Relaxed point defects in MgAsCaI (P-3m1)

Each is one defect in a periodic cell, named by the atoms that it adds and removes. Nearby atoms may have rearranged, and its site needn't be the most stable one. Unless it was free, the lattice is the bulk crystal's, which may come from another functional.

Ca in place of one As atom (As13Ca15I14Mg14, charge +2, atomic moments summing to 0.3 μB), relaxed in r2SCAN+rVV10:
56
Lattice="-8.7232 -7.5545 0 -10.904 3.7773 0 0 0 -14.1597" pbc="T T T"
Mg -13.068 -5.04 -13.182
Mg -8.724 -5.034 -13.176
Mg -15.333 -1.264 -13.181
Mg -10.948 -1.279 -13.16
Mg -6.556 -1.296 -13.187
Mg -2.181 -1.265 -13.151
Mg -8.709 2.461 -13.163
As -10.888 -6.293 -12.399
As -17.477 -2.546 -12.409
As -13.134 -2.521 -12.378
As -8.748 -2.527 -12.412
As -4.37 -2.525 -12.366
As -10.907 1.238 -12.351
As -6.521 1.231 -12.388
Ca -19.6 -3.774 -10.597
Ca -15.263 -3.798 -10.579
Ca -10.918 -3.805 -10.591
Ca -6.577 -3.771 -10.591
Ca -13.104 -0.015 -10.579
Ca -8.726 -0.007 -10.569
Ca -4.372 -0.009 -10.577
I -13.08 -5.054 -8.751
I -8.736 -5.044 -8.764
I -15.324 -1.252 -8.794
I -10.915 -1.307 -8.787
I -6.551 -1.268 -8.751
I -2.138 -1.245 -8.81
I -8.714 2.516 -8.753
I -3.924 -2.158 -5.593
I -13.502 -2.339 -5.517
I -10.804 0.89 -5.516
I -8.666 -2.634 -5.289
I -17.58 -2.47 -5.254
I -6.52 1.257 -5.329
I -10.737 -6.149 -5.178
Ca -5.895 -3.399 -3.855
Ca -11.442 -3.399 -3.708
Ca -10.867 3.158 -3.625
Ca -15.354 -3.822 -3.457
Ca -8.653 -0.068 -3.461
Ca -13.073 0.033 -3.499
Ca -4.317 0.103 -3.456
Ca -8.627 -4.953 -3.297
As -13.034 -5.01 -1.757
As -6.518 -1.329 -1.785
As -15.386 -1.244 -1.787
As -10.988 -1.233 -1.76
As -2.177 -1.26 -1.745
As -8.702 2.405 -1.739
Mg -10.791 -6.277 -0.918
Mg -17.592 -2.624 -0.933
Mg -8.816 -2.565 -0.945
Mg -13.165 -2.492 -0.877
Mg -4.352 -2.531 -0.867
Mg -6.497 1.205 -0.906
Mg -10.92 1.234 -0.843

Ca in place of one As atom (As13Ca15I14Mg14, charge +4, atomic moments summing to 0.2 μB), relaxed in r2SCAN+rVV10:
56
Lattice="-8.7232 -7.5545 0 -10.904 3.7773 0 0 0 -14.1597" pbc="T T T"
Mg -13.116 -5.002 -13.14
Mg -10.956 -1.296 -13.115
Mg -6.489 -1.259 -13.138
Mg -2.13 -1.29 -13.111
Mg -15.269 -1.207 -13.112
Mg -8.74 2.465 -13.143
Mg -8.725 -5.04 -13.037
As -10.907 -6.291 -12.402
As -17.451 -2.526 -12.404
As -13.126 -2.513 -12.358
As -8.717 -2.52 -12.405
As -4.332 -2.491 -12.354
As -10.89 1.218 -12.36
As -6.54 1.256 -12.401
Ca -15.254 -3.796 -10.529
Ca -10.948 -3.812 -10.545
Ca -6.554 -3.729 -10.546
Ca -13.084 -0.004 -10.53
Ca -8.714 0.017 -10.528
Ca -4.38 -0.003 -10.524
Ca -10.854 3.754 -10.546
I -8.728 -5.042 -8.783
I -10.894 -1.327 -8.792
I -15.329 -1.238 -8.799
I -2.126 -1.226 -8.794
I -13.087 -5.056 -8.714
I -6.556 -1.254 -8.717
I -8.706 2.526 -8.715
I -13.662 -2.294 -5.601
I -3.899 -2.154 -5.603
I -10.805 0.667 -5.599
I -6.532 1.261 -5.377
I -10.757 -6.144 -5.246
I -8.663 -2.727 -5.235
I -17.663 -2.467 -5.231
Ca -11.551 -3.381 -3.924
Ca -5.876 -3.432 -3.898
Ca -10.932 3.021 -3.904
Ca -15.379 -3.826 -3.52
Ca -8.621 -0.077 -3.527
Ca -13.082 -0.002 -3.528
Ca -4.339 0.112 -3.528
Ca -8.739 -5.039 -3.258
As -13.061 -4.986 -1.808
As -10.933 -1.329 -1.803
As -6.492 -1.314 -1.803
As -15.309 -1.209 -1.793
As -2.12 -1.243 -1.801
As -8.776 2.5 -1.801
Mg -13.131 -2.503 -0.865
Mg -4.32 -2.493 -0.857
Mg -10.898 1.211 -0.864
Mg -6.536 1.252 -0.921
Mg -11.109 -6.404 -0.818
Mg -17.255 -2.64 -0.819
Mg -8.713 -2.284 -0.819

Ca in place of one As atom (As13Ca15I14Mg14, charge -2, atomic moments summing to 0.3 μB), relaxed in r2SCAN+rVV10:
56
Lattice="-8.7232 -7.5545 0 -10.904 3.7773 0 0 0 -14.1597" pbc="T T T"
Mg -12.982 -5.086 -13.196
Mg -15.392 -1.305 -13.183
Mg -10.813 -1.346 -13.184
Mg -6.633 -1.326 -13.202
Mg -2.157 -1.137 -13.202
Mg -8.719 2.609 -13.185
Mg -8.686 -5.044 -13.126
As -6.535 1.251 -12.351
As -13.096 -2.52 -12.344
As -4.362 -2.511 -12.347
As -10.893 1.253 -12.334
As -10.867 -6.278 -12.242
As -17.452 -2.524 -12.189
As -8.719 -2.543 -12.216
Ca -13.087 0 -10.673
Ca -8.707 -7.541 -10.568
Ca -15.286 -3.779 -10.608
Ca -10.888 -3.803 -10.579
Ca -6.559 -3.775 -10.564
Ca -8.711 -0.022 -10.608
Ca -4.34 0.014 -10.629
I -13.138 -5.023 -8.762
I -10.944 -1.27 -8.77
I -2.164 -1.289 -8.77
I -15.246 -1.229 -8.76
I -8.721 -5.042 -8.661
I -6.487 -1.229 -8.747
I -8.724 2.458 -8.725
I -11.186 -6.201 -5.583
I -8.586 -2.358 -5.53
I -17.371 -2.679 -5.435
I -13.388 -2.399 -5.399
I -4.112 -2.312 -5.394
I -10.853 0.952 -5.399
I -6.555 1.251 -5.188
Ca -8.791 -5.049 -4.292
Ca -11.387 -3.528 -3.476
Ca -6.131 -3.479 -3.513
Ca -13.101 -0.006 -3.369
Ca -10.873 3.214 -3.443
Ca -15.357 -3.791 -3.302
Ca -8.68 -0.129 -3.306
Ca -4.253 0.114 -3.322
As -13.117 -4.981 -1.67
As -15.333 -1.258 -1.701
As -10.925 -1.281 -1.684
As -2.162 -1.298 -1.693
As -6.471 -1.242 -1.689
As -8.736 2.445 -1.677
Mg -10.229 -5.945 -1.481
Mg -8.737 -3.194 -1.394
Mg -7.12 -5.993 -1.286
Mg -6.524 1.258 -0.859
Mg -13.145 -2.475 -0.827
Mg -4.319 -2.515 -0.838
Mg -10.919 1.196 -0.819

Mg in place of one I atom (As14Ca14I13Mg15, charge +1), relaxed in r2SCAN+rVV10:
56
Lattice="-8.7232 -7.5545 0 -10.904 3.7773 0 0 0 -14.1597" pbc="T T T"
Mg -13.085 -5.044 -13.228
Mg -8.722 -5.041 -13.237
Mg -15.26 -1.267 -13.229
Mg -10.901 -1.254 -13.228
Mg -6.545 -1.259 -13.229
Mg -2.187 -1.266 -13.23
Mg -8.718 2.515 -13.225
As -10.896 -6.297 -12.399
As -17.45 -2.515 -12.395
As -13.076 -2.522 -12.405
As -8.724 -2.524 -12.401
As -4.369 -2.524 -12.405
As -10.905 1.269 -12.401
As -6.541 1.258 -12.403
Ca -10.883 -3.789 -10.654
Ca -8.723 -7.524 -10.636
Ca -15.254 -3.779 -10.621
Ca -6.566 -3.788 -10.645
Ca -13.086 0.001 -10.621
Ca -8.726 0.003 -10.619
Ca -4.367 -0.01 -10.631
I -13.048 -5.049 -8.802
I -10.906 -1.294 -8.799
I -6.553 -1.292 -8.802
I -15.3 -1.249 -8.799
I -2.165 -1.24 -8.799
I -8.736 2.543 -8.797
Mg -8.774 -5.005 -7.797
I -10.836 -6.252 -5.472
I -8.727 -2.59 -5.481
I -17.505 -2.485 -5.467
I -13.087 -2.519 -5.392
I -4.356 -2.503 -5.389
I -10.888 1.262 -5.394
I -6.537 1.264 -5.398
Ca -15.261 -3.779 -3.565
Ca -13.08 0.003 -3.568
Ca -8.719 0.009 -3.563
Ca -4.368 -0.001 -3.56
Ca -10.921 -3.766 -3.535
Ca -6.523 -3.769 -3.539
Ca -10.899 3.76 -3.536
As -13.08 -5.041 -1.793
As -8.722 -5.036 -1.8
As -15.267 -1.262 -1.792
As -10.896 -1.257 -1.794
As -6.549 -1.259 -1.793
As -2.181 -1.255 -1.792
As -8.718 2.523 -1.791
Mg -10.899 -6.293 -0.963
Mg -17.446 -2.513 -0.963
Mg -13.082 -2.516 -0.969
Mg -8.723 -2.517 -0.965
Mg -4.363 -2.515 -0.969
Mg -10.9 1.265 -0.968
Mg -6.54 1.262 -0.968

Mg in place of one I atom (As14Ca14I13Mg15, charge +3), loosely relaxed in r2SCAN+rVV10:
56
Lattice="-8.7232 -7.5545 0 -10.904 3.7773 0 0 0 -14.1597" pbc="T T T"
Mg -8.723 -5.04 -13.267
Mg -15.269 -1.263 -13.268
Mg -10.9 -1.266 -13.268
Mg -2.177 -1.259 -13.268
Mg -13.094 -5.05 -13.247
Mg -6.544 -1.248 -13.247
Mg -8.709 2.513 -13.246
As -13.104 -2.509 -12.457
As -4.341 -2.507 -12.456
As -10.9 1.237 -12.454
As -10.879 -6.287 -12.423
As -17.466 -2.504 -12.422
As -8.722 -2.545 -12.423
As -6.542 1.259 -12.414
Ca -11.025 -3.711 -10.796
Ca -6.417 -3.708 -10.792
Ca -10.901 3.639 -10.788
Ca -15.267 -3.779 -10.64
Ca -13.083 -0.004 -10.644
Ca -8.72 -0.007 -10.638
Ca -4.36 -0.004 -10.641
I -13.028 -5.031 -8.838
I -10.898 -1.336 -8.826
I -6.561 -1.33 -8.843
I -15.326 -1.236 -8.837
I -2.125 -1.224 -8.833
I -8.763 2.555 -8.836
Mg -8.726 -5.019 -6.075
I -10.955 -6.327 -5.551
I -17.392 -2.54 -5.55
I -8.736 -2.442 -5.544
I -13.107 -2.53 -5.437
I -4.363 -2.479 -5.441
I -10.87 1.255 -5.441
I -6.546 1.269 -5.418
Ca -13.083 0.005 -3.632
Ca -15.195 -3.819 -3.513
Ca -11.026 -3.706 -3.486
Ca -6.423 -3.706 -3.488
Ca -4.44 -0.034 -3.515
Ca -8.72 0.088 -3.512
Ca -10.903 3.634 -3.481
As -8.724 -5.034 -1.942
As -13.08 -5.048 -1.804
As -15.268 -1.262 -1.83
As -10.899 -1.255 -1.831
As -6.556 -1.255 -1.803
As -2.185 -1.253 -1.831
As -8.714 2.531 -1.804
Mg -10.891 -6.291 -0.998
Mg -17.453 -2.504 -0.998
Mg -13.09 -2.5 -0.98
Mg -8.729 -2.525 -0.998
Mg -4.345 -2.516 -0.98
Mg -10.912 1.253 -0.979
Mg -6.542 1.263 -0.949

Mg in place of one I atom (As14Ca14I13Mg15, charge +2, atomic moments summing to 0.2 μB), loosely relaxed in r2SCAN+rVV10:
56
Lattice="-8.7232 -7.5545 0 -10.904 3.7773 0 0 0 -14.1597" pbc="T T T"
Mg -13.09 -5.046 -13.236
Mg -8.723 -5.04 -13.243
Mg -15.264 -1.267 -13.247
Mg -10.9 -1.258 -13.247
Mg -6.545 -1.255 -13.236
Mg -2.184 -1.261 -13.246
Mg -8.715 2.515 -13.234
As -10.892 -6.291 -12.4
As -17.456 -2.511 -12.4
As -13.086 -2.516 -12.43
As -8.723 -2.531 -12.402
As -4.356 -2.518 -12.43
As -10.904 1.255 -12.427
As -6.542 1.258 -12.411
Ca -10.957 -3.746 -10.714
Ca -6.486 -3.745 -10.713
Ca -10.903 3.716 -10.708
Ca -15.261 -3.778 -10.63
Ca -13.085 -0.002 -10.631
Ca -8.724 -0.001 -10.628
Ca -4.364 -0.005 -10.633
I -13.04 -5.041 -8.814
I -10.899 -1.307 -8.813
I -6.557 -1.302 -8.813
I -15.308 -1.243 -8.812
I -2.152 -1.236 -8.808
I -8.747 2.548 -8.809
Mg -8.725 -5.024 -7.075
I -10.848 -6.262 -5.532
I -8.727 -2.573 -5.519
I -17.503 -2.48 -5.525
I -13.091 -2.521 -5.401
I -4.365 -2.498 -5.406
I -10.885 1.262 -5.412
I -6.543 1.267 -5.413
Ca -13.083 0.004 -3.593
Ca -15.219 -3.804 -3.538
Ca -10.944 -3.752 -3.514
Ca -6.502 -3.751 -3.512
Ca -4.412 -0.025 -3.537
Ca -8.722 0.053 -3.539
Ca -10.906 3.732 -3.512
As -13.074 -5.048 -1.802
As -8.724 -5.035 -1.83
As -15.271 -1.266 -1.813
As -10.894 -1.257 -1.813
As -6.558 -1.26 -1.799
As -2.186 -1.251 -1.812
As -8.716 2.531 -1.801
Mg -10.895 -6.293 -0.97
Mg -17.45 -2.509 -0.971
Mg -13.082 -2.511 -0.979
Mg -8.728 -2.521 -0.972
Mg -4.359 -2.519 -0.978
Mg -10.907 1.263 -0.977
Mg -6.54 1.263 -0.963

Mg in place of one As atom (As13Ca14I14Mg15, charge +1), loosely relaxed in r2SCAN+rVV10:
56
Lattice="-8.7232 -7.5545 0 -10.904 3.7773 0 0 0 -14.1597" pbc="T T T"
Mg -8.721 -5.153 -13.234
Mg -13.033 -5.031 -13.205
Mg -15.318 -1.291 -13.206
Mg -10.916 -1.31 -13.234
Mg -6.56 -1.279 -13.239
Mg -2.195 -1.344 -13.155
Mg -8.694 2.428 -13.166
As -8.732 -2.608 -12.55
As -10.894 -6.354 -12.384
As -17.457 -2.589 -12.388
As -4.394 -2.554 -12.375
As -13.107 -2.525 -12.393
As -10.895 1.204 -12.355
As -6.497 1.23 -12.384
Ca -15.245 -3.82 -10.59
Ca -10.894 -3.824 -10.635
Ca -6.58 -3.815 -10.64
Ca -13.111 -0.047 -10.593
Ca -8.718 -0.042 -10.618
Ca -4.37 -0.036 -10.599
Ca -10.884 3.735 -10.584
I -13.05 -5.073 -8.769
I -8.732 -5.074 -8.773
I -15.34 -1.281 -8.8
I -10.907 -1.324 -8.837
I -6.551 -1.302 -8.825
I -2.159 -1.275 -8.803
I -8.709 2.475 -8.768
I -13.385 -2.388 -5.489
I -8.686 -2.371 -5.547
I -4.163 -2.247 -5.491
I -10.89 1.067 -5.479
I -6.478 1.338 -5.367
I -10.624 -6.083 -4.973
I -17.679 -2.363 -4.995
Ca -11.091 -3.288 -3.778
Ca -6.345 -3.341 -3.753
Ca -8.651 0.011 -3.568
Ca -15.296 -3.774 -3.479
Ca -13.167 0.03 -3.533
Ca -4.304 0.116 -3.488
Ca -10.893 3.263 -3.51
Mg -8.749 -5.043 -2.526
As -12.94 -4.974 -1.767
As -15.411 -1.258 -1.772
As -10.992 -1.169 -1.794
As -6.475 -1.173 -1.786
As -2.21 -1.354 -1.734
As -8.666 2.399 -1.74
Mg -8.74 -2.482 -1.165
Mg -10.866 -6.449 -0.896
Mg -17.522 -2.69 -0.918
Mg -4.398 -2.553 -0.902
Mg -13.137 -2.473 -0.928
Mg -10.904 1.239 -0.856
Mg -6.427 1.285 -0.918

Mg in place of one As atom (As13Ca14I14Mg15, charge +3), loosely relaxed in r2SCAN+rVV10:
56
Lattice="-8.7232 -7.5545 0 -10.904 3.7773 0 0 0 -14.1597" pbc="T T T"
Mg -13.1 -5.024 -13.176
Mg -10.938 -1.289 -13.163
Mg -6.517 -1.265 -13.174
Mg -2.149 -1.275 -13.159
Mg -15.275 -1.228 -13.158
Mg -8.731 2.488 -13.177
Mg -8.725 -5.042 -12.993
As -8.723 -2.53 -12.454
As -10.897 -6.288 -12.448
As -17.459 -2.52 -12.45
As -13.115 -2.518 -12.367
As -4.343 -2.501 -12.362
As -10.894 1.23 -12.367
As -6.541 1.254 -12.391
Ca -15.249 -3.794 -10.56
Ca -10.945 -3.792 -10.566
Ca -6.536 -3.743 -10.567
Ca -13.085 -0.004 -10.553
Ca -8.719 0.018 -10.56
Ca -4.379 -0.009 -10.561
Ca -10.875 3.748 -10.567
I -8.726 -5.042 -8.798
I -15.313 -1.253 -8.789
I -10.889 -1.305 -8.785
I -2.15 -1.232 -8.79
I -13.076 -5.064 -8.74
I -6.56 -1.258 -8.744
I -8.705 2.533 -8.74
I -13.502 -2.368 -5.552
I -4.031 -2.24 -5.557
I -10.816 0.84 -5.556
I -6.538 1.258 -5.369
I -10.707 -6.164 -5.162
I -8.705 -2.757 -5.167
I -17.666 -2.421 -5.167
Ca -11.45 -3.461 -3.748
Ca -5.992 -3.472 -3.742
Ca -10.906 3.148 -3.735
Ca -15.348 -3.814 -3.511
Ca -8.651 -0.058 -3.51
Ca -13.08 0.003 -3.545
Ca -4.348 0.08 -3.514
Mg -8.724 -5.034 -3.257
As -13.079 -5.009 -1.779
As -10.938 -1.296 -1.78
As -6.501 -1.29 -1.776
As -2.149 -1.255 -1.777
As -15.289 -1.219 -1.775
As -8.746 2.497 -1.774
Mg -10.946 -6.315 -0.944
Mg -17.41 -2.545 -0.941
Mg -13.13 -2.504 -0.871
Mg -8.722 -2.473 -0.943
Mg -4.326 -2.499 -0.864
Mg -10.902 1.217 -0.869
Mg -6.538 1.248 -0.909

Mg in place of one As atom (As13Ca14I14Mg15, charge -1, atomic moments summing to 0.5 μB), relaxed in r2SCAN+rVV10:
56
Lattice="-8.7232 -7.5545 0 -10.904 3.7773 0 0 0 -14.1597" pbc="T T T"
Mg -8.718 -5.076 -13.265
Mg -13.061 -5.039 -13.208
Mg -15.292 -1.293 -13.21
Mg -10.893 -1.266 -13.221
Mg -6.55 -1.268 -13.223
Mg -2.203 -1.277 -13.195
Mg -8.712 2.482 -13.195
As -13.081 -2.519 -12.383
As -8.722 -2.519 -12.384
As -4.378 -2.542 -12.378
As -6.526 1.25 -12.374
As -10.91 1.253 -12.371
As -10.919 -6.321 -12.337
As -17.429 -2.558 -12.33
Ca -15.259 -3.792 -10.608
Ca -10.889 -3.795 -10.637
Ca -6.563 -3.794 -10.633
Ca -13.094 -0.015 -10.631
Ca -8.721 -0.022 -10.623
Ca -4.363 -0.01 -10.614
Ca -10.898 3.774 -10.619
I -13.076 -5.046 -8.778
I -8.729 -5.049 -8.785
I -15.279 -1.26 -8.797
I -10.913 -1.277 -8.809
I -6.54 -1.267 -8.794
I -2.173 -1.278 -8.793
I -8.722 2.488 -8.783
I -8.714 -2.439 -5.469
I -10.878 -6.261 -5.36
I -17.458 -2.523 -5.361
I -13.198 -2.461 -5.391
I -4.271 -2.433 -5.4
I -10.896 1.168 -5.391
I -6.524 1.283 -5.341
Ca -6.472 -3.655 -3.637
Ca -10.972 -3.626 -3.625
Ca -10.904 3.621 -3.565
Ca -15.3 -3.774 -3.496
Ca -13.109 0.007 -3.49
Ca -8.696 -0.022 -3.515
Ca -4.325 0.049 -3.5
Mg -8.725 -5.007 -2.015
As -13.061 -5.005 -1.751
As -15.296 -1.287 -1.754
As -10.946 -1.185 -1.762
As -6.485 -1.209 -1.763
As -8.698 2.435 -1.75
As -2.226 -1.309 -1.747
Mg -8.727 -2.466 -1.021
Mg -10.889 -6.356 -0.917
Mg -17.487 -2.613 -0.921
Mg -4.386 -2.557 -0.934
Mg -13.082 -2.496 -0.938
Mg -10.925 1.285 -0.923
Mg -6.494 1.268 -0.938

Mg in place of one As atom (As13Ca14I14Mg15, charge -3), relaxed in r2SCAN+rVV10:
56
Lattice="-8.7232 -7.5545 0 -10.904 3.7773 0 0 0 -14.1597" pbc="T T T"
Mg -8.722 -5.037 -13.374
Mg -13.065 -5.056 -13.237
Mg -15.287 -1.313 -13.241
Mg -10.849 -1.261 -13.237
Mg -6.563 -1.271 -13.235
Mg -2.218 -1.224 -13.24
Mg -8.725 2.537 -13.238
As -13.061 -2.52 -12.392
As -4.377 -2.542 -12.39
As -10.919 1.277 -12.39
As -6.546 1.259 -12.377
As -10.936 -6.311 -12.306
As -17.42 -2.543 -12.3
As -8.713 -2.483 -12.294
Ca -8.725 -7.526 -10.659
Ca -10.876 -3.797 -10.657
Ca -6.571 -3.794 -10.652
Ca -13.087 -0.003 -10.687
Ca -15.269 -3.779 -10.639
Ca -8.724 -0.004 -10.636
Ca -4.365 -0.002 -10.636
I -13.1 -5.029 -8.798
I -8.732 -5.047 -8.772
I -10.94 -1.262 -8.813
I -6.531 -1.259 -8.783
I -2.173 -1.292 -8.812
I -15.246 -1.242 -8.808
I -8.738 2.488 -8.795
I -10.986 -6.331 -5.478
I -17.379 -2.581 -5.475
I -8.709 -2.428 -5.487
I -13.153 -2.48 -5.362
I -4.288 -2.473 -5.36
I -10.893 1.183 -5.366
I -6.54 1.262 -5.319
Ca -10.927 -3.757 -3.594
Ca -6.508 -3.777 -3.606
Ca -10.913 3.736 -3.577
Ca -15.313 -3.766 -3.464
Ca -8.707 -0.054 -3.467
Ca -4.325 0.033 -3.462
Ca -13.084 -0.002 -3.445
Mg -8.721 -5.035 -2.053
As -15.207 -1.304 -1.753
As -2.245 -1.302 -1.751
As -10.887 -1.197 -1.75
As -8.726 2.448 -1.757
As -13.145 -5.008 -1.75
As -6.486 -1.219 -1.749
Mg -10.85 -6.244 -1.001
Mg -8.701 -2.584 -0.999
Mg -4.387 -2.573 -0.96
Mg -17.512 -2.501 -1.002
Mg -13.022 -2.511 -0.958
Mg -10.937 1.298 -0.958
Mg -6.543 1.264 -0.952

Mg in place of one As atom (As13Ca14I14Mg15, charge +2, atomic moments summing to 0.3 μB), loosely relaxed in r2SCAN+rVV10:
56
Lattice="-8.7232 -7.5545 0 -10.904 3.7773 0 0 0 -14.1597" pbc="T T T"
Mg -8.722 -5.094 -13.154
Mg -13.07 -5.021 -13.193
Mg -15.298 -1.26 -13.186
Mg -10.929 -1.299 -13.199
Mg -6.537 -1.275 -13.207
Mg -2.172 -1.319 -13.154
Mg -8.711 2.446 -13.172
As -8.728 -2.57 -12.507
As -10.894 -6.323 -12.423
As -17.461 -2.56 -12.428
As -13.111 -2.52 -12.383
As -4.371 -2.533 -12.369
As -10.895 1.214 -12.361
As -6.514 1.239 -12.391
Ca -15.245 -3.815 -10.58
Ca -10.909 -3.815 -10.608
Ca -6.567 -3.791 -10.612
Ca -13.096 -0.034 -10.569
Ca -8.717 -0.02 -10.592
Ca -4.378 -0.031 -10.58
Ca -10.88 3.743 -10.586
I -13.054 -5.073 -8.76
I -8.731 -5.066 -8.783
I -15.339 -1.274 -8.808
I -10.886 -1.33 -8.814
I -6.564 -1.294 -8.785
I -2.148 -1.255 -8.805
I -8.71 2.5 -8.765
I -13.435 -2.375 -5.523
I -4.107 -2.233 -5.522
I -10.856 0.983 -5.519
I -8.691 -2.531 -5.37
I -6.506 1.306 -5.376
I -10.655 -6.108 -5.029
I -17.674 -2.37 -5.042
Ca -11.257 -3.359 -3.774
Ca -6.175 -3.395 -3.756
Ca -8.65 -0.02 -3.559
Ca -10.891 3.223 -3.609
Ca -15.317 -3.788 -3.508
Ca -13.126 0.027 -3.548
Ca -4.328 0.109 -3.515
Mg -8.738 -5.077 -2.714
As -13.011 -4.982 -1.781
As -2.183 -1.309 -1.754
As -15.355 -1.233 -1.783
As -10.966 -1.224 -1.79
As -6.49 -1.231 -1.784
As -8.697 2.432 -1.758
Mg -8.738 -2.466 -1.049
Mg -10.951 -6.399 -0.911
Mg -17.435 -2.643 -0.929
Mg -13.137 -2.48 -0.906
Mg -4.364 -2.527 -0.885
Mg -10.902 1.227 -0.866
Mg -6.48 1.263 -0.92

Mg in place of one As atom (As13Ca14I14Mg15, charge -2, atomic moments summing to 0.3 μB), relaxed in r2SCAN+rVV10:
56
Lattice="-8.7232 -7.5545 0 -10.904 3.7773 0 0 0 -14.1597" pbc="T T T"
Mg -8.74 -5.049 -13.335
Mg -13.081 -5.047 -13.235
Mg -15.276 -1.302 -13.241
Mg -10.868 -1.258 -13.238
Mg -6.55 -1.266 -13.238
Mg -2.212 -1.241 -13.236
Mg -8.728 2.52 -13.238
As -17.439 -2.535 -12.359
As -13.067 -2.52 -12.391
As -8.716 -2.504 -12.355
As -4.374 -2.54 -12.391
As -10.918 1.27 -12.389
As -6.547 1.257 -12.381
As -10.933 -6.307 -12.341
Ca -8.727 -7.538 -10.659
Ca -10.89 -3.793 -10.657
Ca -6.564 -3.79 -10.658
Ca -13.088 -0.005 -10.667
Ca -15.273 -3.779 -10.645
Ca -8.723 -0.007 -10.643
Ca -4.367 -0.003 -10.639
I -13.095 -5.035 -8.803
I -8.73 -5.045 -8.794
I -15.268 -1.251 -8.812
I -10.918 -1.267 -8.816
I -6.539 -1.264 -8.801
I -2.174 -1.277 -8.813
I -8.734 2.503 -8.803
I -10.92 -6.289 -5.39
I -17.43 -2.55 -5.409
I -13.158 -2.484 -5.371
I -8.705 -2.491 -5.415
I -4.277 -2.466 -5.381
I -10.889 1.182 -5.377
I -6.53 1.263 -5.344
Ca -10.978 -3.714 -3.551
Ca -6.451 -3.745 -3.569
Ca -15.304 -3.776 -3.489
Ca -13.084 0 -3.469
Ca -8.701 -0.038 -3.494
Ca -4.335 0.028 -3.485
Ca -10.905 3.675 -3.537
Mg -8.721 -5.034 -2.002
As -13.154 -5.005 -1.757
As -15.197 -1.298 -1.761
As -2.243 -1.308 -1.757
As -10.9 -1.188 -1.76
As -6.476 -1.214 -1.758
As -8.721 2.434 -1.762
Mg -10.912 -6.278 -1
Mg -4.377 -2.567 -0.953
Mg -17.455 -2.535 -1.02
Mg -13.03 -2.507 -0.951
Mg -8.704 -2.515 -1.015
Mg -6.541 1.261 -0.952
Mg -10.937 1.292 -0.949

One Mg vacancy (As28Ca28I28Mg27, charge -2), relaxed in r2SCAN+rVV10:
111
Lattice="0 -15.109 0 -15.2656 3.7773 0 -6.5424 -3.7773 -14.1597" pbc="T T T"
Mg -10.883 -16.415 -13.219
Mg -17.461 -12.643 -13.22
Mg -13.061 -12.611 -13.234
Mg -8.671 -12.58 -13.221
Mg -19.677 -8.806 -13.22
Mg -15.283 -8.835 -13.234
Mg -10.913 -8.815 -13.233
Mg -6.546 -8.793 -13.231
Mg -17.447 -5.039 -13.231
Mg -13.089 -5.039 -13.228
Mg -8.757 -4.996 -13.22
Mg -15.272 -1.263 -13.229
Mg -19.601 -1.221 -13.22
As -19.57 -13.884 -12.379
As -15.236 -13.855 -12.418
As -10.884 -13.859 -12.426
As -6.541 -13.786 -12.38
As -17.459 -10.083 -12.427
As -13.09 -10.086 -12.42
As -8.735 -10.047 -12.418
As -19.623 -6.272 -12.418
As -15.268 -6.311 -12.418
As -10.923 -6.313 -12.417
As -6.546 -6.279 -12.426
As -17.438 -2.538 -12.416
As -13.107 -2.524 -12.415
As -8.777 -2.55 -12.378
Ca -8.624 -15.163 -10.763
Ca -19.726 -11.39 -10.765
Ca -6.542 -3.666 -10.764
Ca -13.062 -15.118 -10.655
Ca -15.288 -11.35 -10.658
Ca -10.886 -11.353 -10.654
Ca -6.548 -11.347 -10.651
Ca -17.471 -7.576 -10.656
Ca -13.085 -7.564 -10.654
Ca -8.716 -7.533 -10.656
Ca -19.643 -3.757 -10.654
Ca -15.271 -3.781 -10.649
Ca -10.885 -3.769 -10.648
Ca -17.46 0.004 -10.647
I -6.543 -16.37 -8.785
I -17.485 -12.57 -8.842
I -13.088 -12.595 -8.827
I -8.73 -12.634 -8.833
I -4.362 -12.635 -8.839
I -15.27 -8.824 -8.829
I -10.895 -8.822 -8.828
I -6.549 -8.811 -8.82
I -17.462 -5.044 -8.825
I -13.088 -5.046 -8.821
I -8.68 -5.023 -8.84
I -4.406 -5.023 -8.837
I -15.251 -1.268 -8.816
I -10.868 -1.234 -8.839
I -17.479 -10.09 -5.45
I -6.535 -13.856 -5.362
I -10.906 -13.839 -5.362
I -13.047 -10.087 -5.449
I -8.721 -10.089 -5.359
I -4.369 -10.067 -5.394
I -15.263 -6.253 -5.445
I -10.89 -6.288 -5.396
I -6.543 -6.308 -5.357
I -17.439 -2.509 -5.361
I -13.094 -2.509 -5.364
I -8.738 -2.523 -5.363
I -4.366 -2.508 -5.362
I -15.267 1.256 -5.396
Ca -15.264 -11.3 -3.595
Ca -2.155 -11.344 -3.595
Ca -13.107 -7.566 -3.594
Ca -4.32 -15.085 -3.517
Ca -10.941 -11.31 -3.514
Ca -6.519 -11.341 -3.53
Ca -8.745 -7.57 -3.533
Ca -4.341 -7.573 -3.535
Ca -15.266 -3.813 -3.518
Ca -10.93 -3.795 -3.533
Ca -6.545 -3.78 -3.544
Ca -2.173 -3.754 -3.531
Ca -13.098 0.023 -3.531
Ca -8.725 0.003 -3.54
As -15.264 -8.811 -2.026
As -8.726 -12.591 -1.778
As -4.324 -12.604 -1.769
As -10.939 -8.828 -1.77
As -6.535 -8.821 -1.782
As -2.15 -8.837 -1.771
As -13.114 -5.061 -1.771
As -8.73 -5.044 -1.781
As -4.365 -5.038 -1.782
As -15.269 -1.254 -1.778
As -10.907 -1.262 -1.781
As -6.543 -1.259 -1.777
As -2.174 -1.22 -1.769
As -13.095 2.556 -1.77
Mg -6.527 -13.839 -0.959
Mg -8.734 -10.064 -0.961
Mg -4.329 -10.089 -0.958
Mg -10.934 -6.315 -0.958
Mg -6.546 -6.305 -0.964
Mg -2.18 -6.31 -0.961
Mg -13.092 -2.534 -0.961
Mg -8.725 -2.525 -0.962
Mg -4.346 -2.509 -0.962
Mg -15.268 1.289 -0.957
Mg -10.923 1.268 -0.96
Mg -1.99 -13.738 -0.832
Mg -13.272 -9.963 -0.833
Mg -15.264 -6.51 -0.834
